Relaxed surfaces of NaSr3Ta4O12 (Im-3)

Miller indices refer to the conventional cell with roughly a = 8.0 Å. A slab's termination, or an adsorbate's site, needn't be the most stable one. Unless it was free, the lattice is the bulk crystal's, which may come from another functional.

A (301) slab (5 Na, 60 O, 15 Sr and 20 Ta atoms), relaxed in r2SCAN with the first 40 atoms held:
100
Lattice="8.0188 0 0 4.0094 12.6788 0 0 0 27.4852" pbc="T T F"
O 4.009 2.51 11.467
Ta 2.005 2.536 11.573
Ta 6.014 2.536 11.573
Sr 4.009 8.875 11.573
Sr 8.019 8.875 11.573
O 8.019 2.562 11.68
O 2.098 4.456 12.152
O 5.921 4.456 12.152
O 6.072 10.689 12.178
O 9.965 10.689 12.178
Sr 0 0 12.841
Na 4.009 0 12.841
Ta 2.005 6.339 12.841
Ta 6.014 6.339 12.841
O 4.009 6.424 12.772
O 8.019 6.255 12.911
O 2.063 1.99 13.505
O 5.956 1.99 13.505
O 6.107 8.223 13.531
O 9.931 8.223 13.531
O 4.009 10.117 14.003
Sr 4.009 3.804 14.109
Sr 8.019 3.804 14.109
Ta 6.014 10.143 14.109
Ta 10.023 10.143 14.109
O 8.019 10.169 14.216
O 2.063 5.617 14.714
O 5.956 5.617 14.714
O 5.921 12.063 14.688
O 10.116 12.063 14.688
O 8.019 1.353 15.307
O 4.009 1.183 15.447
Ta 2.005 1.268 15.377
Ta 6.014 1.268 15.377
Na 4.009 7.607 15.377
Sr 8.019 7.607 15.377
O 5.956 9.597 16.04
O 10.082 9.597 16.04
O 2.098 3.151 16.066
O 5.921 3.151 16.066
O 2.002 6.175 7.428
O 6.017 6.175 7.428
Sr 8.019 9.953 8.034
Ta 1.98 4.4 8.132
Ta 6.039 4.4 8.132
O 4.009 4.136 8.171
O 8.019 4.13 8.153
Na 4.009 9.826 8.154
O 6.055 12.294 8.545
O 9.983 12.294 8.545
Ta 6.015 7.354 8.934
Ta 10.022 7.354 8.934
Sr 8.019 1.279 9.018
Sr 4.009 1.312 9.056
O 4.009 7.502 9.116
O 8.019 7.552 9.076
O 1.982 2.971 9.585
O 6.037 2.971 9.585
O 6.033 9.513 9.628
O 10.005 9.513 9.628
Ta 6.013 11.407 10.236
Ta 10.024 11.407 10.236
O 4.009 11.35 10.348
O 8.019 11.373 10.268
Sr 4.009 5.176 10.531
Na 8.019 5.229 10.54
O 6.048 7.108 11.01
O 9.99 7.108 11.01
O 1.928 0.592 11.079
O 6.09 0.592 11.079
O 8.019 5.077 16.572
Ta 2.014 5.045 16.708
Ta 6.005 5.045 16.708
O 4.009 5.1 16.669
Sr 4.009 11.262 16.697
Sr 8.019 11.315 16.677
O 6.082 7.021 17.046
O 9.956 7.021 17.046
O 1.936 0.424 17.194
O 6.083 0.424 17.194
O 8.019 8.842 17.773
O 4.009 8.768 17.876
Ta 6.011 8.828 18.027
Ta 10.027 8.828 18.027
Sr 4.009 2.72 18.493
O 2.077 4.703 18.588
O 5.942 4.703 18.588
O 6.005 10.69 18.599
O 10.032 10.69 18.599
Ta 1.99 0.016 19.023
Ta 6.029 0.016 19.023
Sr 8.019 6.399 19.048
O 8.019 12.578 18.956
Sr 4.009 6.461 19.079
O 4.009 12.572 19.144
Na 8.019 2.584 19.306
O 6.051 7.817 19.585
O 9.987 7.817 19.585
O 2.093 1.695 19.769
O 5.926 1.695 19.769

A (310) slab (5 Na, 60 O, 15 Sr and 20 Ta atoms), relaxed in r2SCAN with the first 38 atoms held:
100
Lattice="8.0188 0 0 -4.0094 12.6788 0 0 0 27.5112" pbc="T T F"
O 0 3.697 11.614
Ta 2.005 3.804 11.588
Ta 6.014 3.804 11.588
O 4.009 3.91 11.562
Sr 0 10.143 11.588
Na 4.009 10.143 11.588
O 1.946 5.735 12.134
O 6.072 5.735 12.134
O -1.912 11.99 12.204
O 1.912 11.99 12.204
O 4.009 7.538 12.772
Sr 0 1.268 12.856
Sr 4.009 1.268 12.856
Ta -2.005 7.607 12.856
Ta 2.005 7.607 12.856
O 0 7.677 12.941
O 2.098 3.225 13.509
O 5.921 3.225 13.509
O -2.063 9.48 13.578
O 2.063 9.48 13.578
Na 0 5.072 14.124
Sr 4.009 5.072 14.124
Ta -2.005 11.411 14.124
Ta 2.005 11.411 14.124
O 4.009 11.518 14.098
O 0 11.304 14.15
O 2.063 0.663 14.67
O 5.956 0.663 14.67
O -2.098 6.918 14.74
O 2.098 6.918 14.74
O 0 2.466 15.307
Ta 2.005 2.536 15.392
Ta 6.014 2.536 15.392
Sr 0 8.875 15.392
Sr 4.009 8.875 15.392
O 4.009 2.606 15.477
O -2.098 10.832 16.044
O 2.098 10.832 16.044
Sr 4.009 11.345 8.023
Sr 0 11.383 7.983
O 0 4.913 8.414
Ta 2.028 5.028 8.443
O 4.009 5.047 8.355
Ta 5.991 5.028 8.443
O 1.82 0.558 8.475
O 6.199 0.558 8.475
O -1.965 7.01 8.453
O 1.965 7.01 8.453
Sr 0 2.313 8.85
Na 4.009 2.347 9.047
Ta -2.001 8.836 9.022
Ta 2.001 8.836 9.022
O 4.009 8.922 9.041
O 0 8.941 9.057
O 2.069 3.475 9.51
O 5.95 3.475 9.51
O -1.951 10.812 9.723
O 1.951 10.812 9.723
O 4.009 0.049 10.241
Ta 2.001 0.019 10.306
Ta 6.018 0.019 10.306
Sr 4.009 6.592 10.422
Sr 0 6.534 10.461
O 4.009 12.659 10.457
O -1.958 8.421 11.021
O 1.958 8.421 11.021
O 2.015 1.756 11.305
O 6.004 1.756 11.305
O 1.949 4.385 16.139
O 6.07 4.385 16.139
O 0 6.433 16.541
O 4.009 6.226 16.72
Ta -1.99 6.319 16.723
Ta 1.99 6.319 16.723
Sr 4.009 12.519 16.723
Na 0 12.422 16.797
O -2 8.285 17.044
O 2 8.285 17.044
O 1.928 1.682 17.187
O 6.091 1.682 17.187
O 0 10.035 17.797
O 4.009 10.06 17.856
Ta -2.008 10.08 18.084
Ta 2.008 10.08 18.084
Sr 0 3.929 18.425
Sr 4.009 4.095 18.569
O -1.81 5.849 18.555
O 1.81 5.849 18.555
O -2.038 11.933 18.662
O 2.038 11.933 18.662
Ta 2.022 1.248 18.998
O 4.009 1.164 19.013
Ta 5.997 1.248 18.998
O 0 1.183 19.075
Sr 0 7.676 19.162
Na 4.009 8.06 19.393
O -1.959 9.101 19.628
O 1.959 9.101 19.628
O 2.034 2.99 19.652
O 5.985 2.99 19.652

A (100) slab (3 Na, 36 O, 9 Sr and 12 Ta atoms), relaxed in r2SCAN with the first 20 atoms held:
60
Lattice="8.0188 0 0 0 8.0188 0 0 0 25.5165" pbc="T T F"
O 2.098 0 11.744
O 5.921 0 11.744
O 4.009 2.063 11.709
O 4.009 5.956 11.709
Ta 2.005 2.005 11.802
Ta 6.014 2.005 11.802
Ta 2.005 6.014 11.802
Ta 6.014 6.014 11.802
O 0 1.946 11.895
O 1.912 4.009 11.861
O 6.107 4.009 11.861
O 0 6.072 11.895
Sr 0 0 13.807
Sr 4.009 0 13.807
O 2.063 1.912 13.807
O 5.956 1.912 13.807
Sr 0 4.009 13.807
Na 4.009 4.009 13.807
O 2.063 6.107 13.807
O 5.956 6.107 13.807
O 2.018 0 7.843
O 6.001 0 7.843
O 0 2.018 7.769
O 2.01 4.009 7.798
O 6.009 4.009 7.798
O 0 6.001 7.769
Ta 1.989 1.999 7.888
O 4.009 2.002 7.872
Ta 6.029 1.999 7.888
Ta 1.989 6.019 7.888
O 4.009 6.016 7.872
Ta 6.029 6.019 7.888
Na 0 0 9.519
Sr 4.009 0 9.717
Sr 0 4.009 9.693
Sr 4.009 4.009 9.705
O 1.958 2.074 9.795
O 6.06 2.074 9.795
O 1.958 5.945 9.795
O 6.06 5.945 9.795
O 2.191 4.009 15.619
O 5.828 4.009 15.619
O 0 2.209 15.743
O 0 5.81 15.743
O 4.009 1.779 15.84
Ta 2.009 2.023 15.839
Ta 6.009 2.023 15.839
Ta 2.009 5.996 15.839
Ta 6.009 5.996 15.839
O 4.009 6.24 15.84
O 1.837 0 15.916
O 6.181 0 15.916
Na 0 0 17.534
Sr 4.009 0 17.667
O 2.048 2.248 17.747
O 5.971 2.248 17.747
Sr 4.009 4.009 17.657
O 2.048 5.771 17.747
O 5.971 5.771 17.747
Sr 0 4.009 17.761

A (211) slab (4 Na, 48 O, 12 Sr and 16 Ta atoms), relaxed in r2SCAN with the first 26 atoms held:
80
Lattice="6.9445 0 0 0 11.3403 0 0 0 28.4946" pbc="T T F"
O 0.087 8.53 12.549
Sr 0 0 12.61
Ta 3.472 0 12.61
Na 0 5.67 12.61
Ta 3.472 5.67 12.61
O 6.857 2.811 12.672
O 2.335 4.187 13.343
O 2.227 1.376 13.377
O 2.402 9.857 13.439
O 2.335 7.046 13.529
O 4.65 0.107 14.233
Ta 1.157 2.835 14.247
Sr 4.63 2.835 14.247
Ta 1.157 8.505 14.247
Sr 4.63 8.505 14.247
O 4.61 5.563 14.261
O 6.924 9.964 14.966
O 0.087 4.294 15.118
O 6.857 7.153 15.056
O 6.924 1.483 15.151
O 2.402 2.86 15.822
Na 2.315 0 15.884
Ta 5.787 0 15.884
Sr 2.315 5.67 15.884
Ta 5.787 5.67 15.884
O 2.227 8.481 15.946
O 1.584 1.376 7.619
Sr 0.166 8.458 7.909
O 6.619 5.973 7.976
Ta 2.981 2.536 8.191
O 1.943 10.013 8.399
O 2.301 4.273 8.464
O 2.174 7.032 8.628
Sr 4.404 5.851 9.145
Ta 1.41 0.249 9.174
Ta 1.008 5.675 9.225
O 4.544 2.72 9.327
O 4.839 8.322 9.335
Na 4.902 0.02 9.656
O 0.014 9.911 10.204
O 0.033 1.39 10.277
O 0.048 4.211 10.262
O 0.113 7.059 10.362
Sr 2.408 8.597 10.602
Ta 5.797 2.832 10.928
Ta 5.846 8.517 10.936
O 2.396 5.616 10.964
O 2.302 11.272 11.016
Sr 2.232 2.934 11.166
O 4.602 1.454 11.822
O 4.621 4.234 11.766
O 4.688 9.938 11.826
O 4.615 7.147 11.896
O 4.517 7.039 16.627
O 4.655 9.799 16.559
O 4.715 4.18 16.731
O 4.641 1.367 16.793
Sr 0.027 8.587 17.304
O 0.019 5.783 17.464
O 6.878 11.131 17.517
Ta 3.4 2.851 17.572
Ta 3.435 8.508 17.568
Sr 6.832 2.961 17.859
O 2.073 1.477 18.088
O 2.282 4.309 18.141
O 2.291 7.13 18.337
O 2.423 9.999 18.261
Na 4.316 5.681 18.848
O 4.785 8.414 19.098
Ta 1.257 0.029 19.241
O 4.273 2.691 19.245
Sr 4.781 0.198 19.327
Ta 0.888 5.966 19.327
O 0.047 1.356 19.809
O 0.337 4.341 19.996
O 0.065 9.936 20.053
Ta 6.284 8.22 20.308
O 2.575 0.382 20.501
Sr 2.084 2.8 20.601
O 0.672 7.011 20.934

A (100) slab (6 Na, 72 O, 18 Sr and 24 Ta atoms), relaxed in r2SCAN with the first 56 atoms held:
120
Lattice="8.0188 0 0 0 16.0376 0 0 0 27.4282" pbc="T T F"
Sr 0 0 11.709
Sr 4.009 0 11.709
O 2.063 1.912 11.709
O 5.956 1.912 11.709
Sr 0 4.009 11.709
Na 4.009 4.009 11.709
O 2.063 6.107 11.709
O 5.956 6.107 11.709
Sr 0 8.019 11.709
Sr 4.009 8.019 11.709
O 2.063 9.931 11.709
O 5.956 9.931 11.709
Sr 0 12.028 11.709
Na 4.009 12.028 11.709
O 2.063 14.126 11.709
O 5.956 14.126 11.709
O 0 1.946 13.621
O 0 6.072 13.621
O 0 9.965 13.621
O 0 14.091 13.621
Ta 2.005 2.005 13.714
Ta 6.014 2.005 13.714
O 1.912 4.009 13.656
O 6.107 4.009 13.656
Ta 2.005 6.014 13.714
Ta 6.014 6.014 13.714
Ta 2.005 10.023 13.714
Ta 6.014 10.023 13.714
O 1.912 12.028 13.656
O 6.107 12.028 13.656
Ta 2.005 14.033 13.714
Ta 6.014 14.033 13.714
O 2.098 0 13.772
O 5.921 0 13.772
O 4.009 2.063 13.807
O 4.009 5.956 13.807
O 2.098 8.019 13.772
O 5.921 8.019 13.772
O 4.009 10.082 13.807
O 4.009 13.975 13.807
Na 0 0 15.719
Sr 4.009 0 15.719
O 1.946 2.098 15.719
O 6.072 2.098 15.719
Sr 0 4.009 15.719
Sr 4.009 4.009 15.719
O 1.946 5.921 15.719
O 6.072 5.921 15.719
Na 0 8.019 15.719
Sr 4.009 8.019 15.719
O 1.946 10.116 15.719
O 6.072 10.116 15.719
Sr 0 12.028 15.719
Sr 4.009 12.028 15.719
O 1.946 13.94 15.719
O 6.072 13.94 15.719
O 2.077 2.232 7.784
O 5.942 2.232 7.784
Sr 0 3.986 7.799
O 1.959 5.53 7.804
O 6.06 5.53 7.804
Sr 4.009 4.046 7.855
Sr 4.009 16.019 7.934
Na 0 15.879 8.019
Ta 2.012 6.014 9.598
Ta 6.007 6.014 9.598
O 4.009 1.904 9.714
Ta 2.01 1.998 9.673
Ta 6.009 1.998 9.673
O 4.009 5.993 9.695
O 1.974 7.999 9.682
O 6.045 7.999 9.682
O 4.009 9.946 9.705
O 1.997 11.964 9.727
O 6.022 11.964 9.727
Ta 2.006 13.893 9.73
Ta 6.013 13.893 9.73
O 4.009 14.032 9.672
O 1.995 16.036 9.708
O 6.023 16.036 9.708
O 0 2.034 9.769
O 0 5.92 9.847
O 0 10 9.835
Ta 2.022 9.975 9.808
Ta 5.996 9.975 9.808
O 0 13.976 9.806
O 2.023 3.981 9.964
O 5.996 3.981 9.964
O 1.994 7.981 17.465
O 6.025 7.981 17.465
O 4.009 1.95 17.64
O 4.009 9.93 17.577
Ta 1.986 13.977 17.614
O 4.009 14.003 17.591
Ta 6.032 13.977 17.614
Ta 2.002 1.852 17.706
Ta 6.016 1.852 17.706
O 2.002 4.008 17.719
O 6.016 4.008 17.719
O 0 5.916 17.718
O 4.009 6.025 17.655
O 0 9.993 17.723
O 2.03 12.009 17.743
O 5.989 12.009 17.743
O 0 13.956 17.726
O 2.018 15.969 17.714
O 6.001 15.969 17.714
O 0 1.992 17.761
Ta 2 6.003 17.768
Ta 6.019 6.003 17.768
Ta 1.997 10.021 17.813
Ta 6.022 10.021 17.813
Na 4.009 3.824 19.397
Sr 0 3.976 19.488
Sr 4.009 8.015 19.627
Sr 0 8.069 19.575
O 2.048 9.541 19.615
O 5.971 9.541 19.615
O 1.938 6.241 19.65
O 6.08 6.241 19.65
